Relaxed structures: β-Ga2O3/β-AlIn0.5Ga0.5O3 on β-In0.25Ga1.75O3(−201)

Each layer is strained to the substrate's lattice, and an alloy is one ordered cell. In a superlattice, the layers' middles were held while the interfaces relaxed.

A superlattice of the two layers (Al12Ga30In6O72), relaxed in r2SCAN:
120
Lattice="14.9957 0 0 0 3.086 0 5.863 0 27.9548" pbc="T T T"
In 5.094 0 0.005
Ga 2.252 1.543 0.086
Al 12.705 1.543 0.056
O 13.406 0 0.965
O 10.996 1.543 0.98
O 3.22 0 1.155
O 5.871 1.543 1.16
O 8.465 0 1.282
O 0.734 1.543 1.281
Al 15 0 1.798
Ga 7.56 1.543 1.79
Ga 11.031 1.543 2.834
Al 3.435 0 2.958
O 10.203 0 3.414
O 2.685 1.543 3.423
O 12.715 1.543 3.5
O 15.344 0 3.577
O 7.359 1.543 3.653
O 4.995 0 3.809
In 8.473 0 4.695
In 13.46 0 4.68
Al 1.306 1.543 4.652
Al 5.666 1.543 4.724
O 1.974 0 5.584
O 14.626 1.543 5.683
O 6.603 0 5.812
O 9.226 1.543 5.855
O 11.766 0 6.017
O 4.272 1.543 5.951
Al 3.542 0 6.454
Ga 10.89 1.543 6.531
Ga 14.538 1.543 7.533
Al 6.89 0 7.61
O 13.661 0 8.047
O 6.16 1.543 8.113
O 16.202 1.543 8.209
O 3.83 0 8.253
O 10.802 1.543 8.381
O 8.458 0 8.481
Al 4.766 1.543 9.34
In 11.968 0 9.384
In 16.955 0 9.37
Al 9.126 1.543 9.412
O 5.437 0 10.255
O 3.074 1.543 10.411
O 10.084 0 10.487
O 7.748 1.543 10.641
O 12.713 1.543 10.564
O 15.225 0 10.651
Al 6.997 0 11.106
Ga 14.397 1.543 11.23
Al 10.428 0 12.267
Ga 2.872 1.543 12.274
O 16.963 0 12.783
O 9.699 1.543 12.783
O 7.212 0 12.909
O 4.562 1.543 12.904
O 12.022 0 13.1
O 14.431 1.543 13.084
Ga 8.18 1.543 13.978
Al 12.723 1.543 14.008
In 5.338 0 14.06
Ga 15.439 0 14.074
O 8.839 0 14.982
O 13.692 0 15.041
O 16.129 1.543 15.046
O 6.457 1.543 15.102
O 3.615 0 15.323
O 11.354 1.543 15.273
Ga 10.485 0 15.795
Ga 17.773 1.543 15.867
Ga 13.892 0 16.903
Ga 6.445 1.543 16.964
O 5.54 0 17.446
O 13.054 1.543 17.491
O 10.55 0 17.675
O 15.585 0 17.673
O 8.111 1.543 17.713
O 18.021 1.543 17.714
Ga 4.032 0 18.713
Ga 8.807 0 18.681
Ga 11.529 1.543 18.713
Ga 16.271 1.543 18.682
O 12.226 0 19.692
O 17.273 0 19.703
O 4.728 1.543 19.692
O 9.776 1.543 19.703
O 7.273 0 19.91
O 14.77 1.543 19.91
Ga 13.905 0 20.448
Ga 6.407 1.543 20.448
Ga 17.385 0 21.571
Ga 9.888 1.543 21.571
O 9.023 0 22.109
O 16.52 1.543 22.109
O 14.017 0 22.316
O 19.065 0 22.327
O 6.52 1.543 22.316
O 11.567 1.543 22.327
Ga 7.488 0 23.338
Ga 12.264 0 23.307
Ga 15.02 1.543 23.337
Ga 19.761 1.543 23.307
O 5.745 0 24.344
O 15.706 0 24.347
O 8.184 1.543 24.306
O 13.27 1.543 24.305
O 18.237 1.543 24.529
O 10.755 0 24.573
Ga 17.399 0 25.116
Ga 9.85 1.543 25.055
Ga 5.81 0 26.224
Ga 13.518 1.543 26.153
O 12.68 0 26.697
O 19.937 1.543 26.746
O 9.838 1.543 26.917
O 7.456 0 27.037
O 17.599 0 26.979
O 15.162 1.543 26.973
Ga 15.852 0 27.945
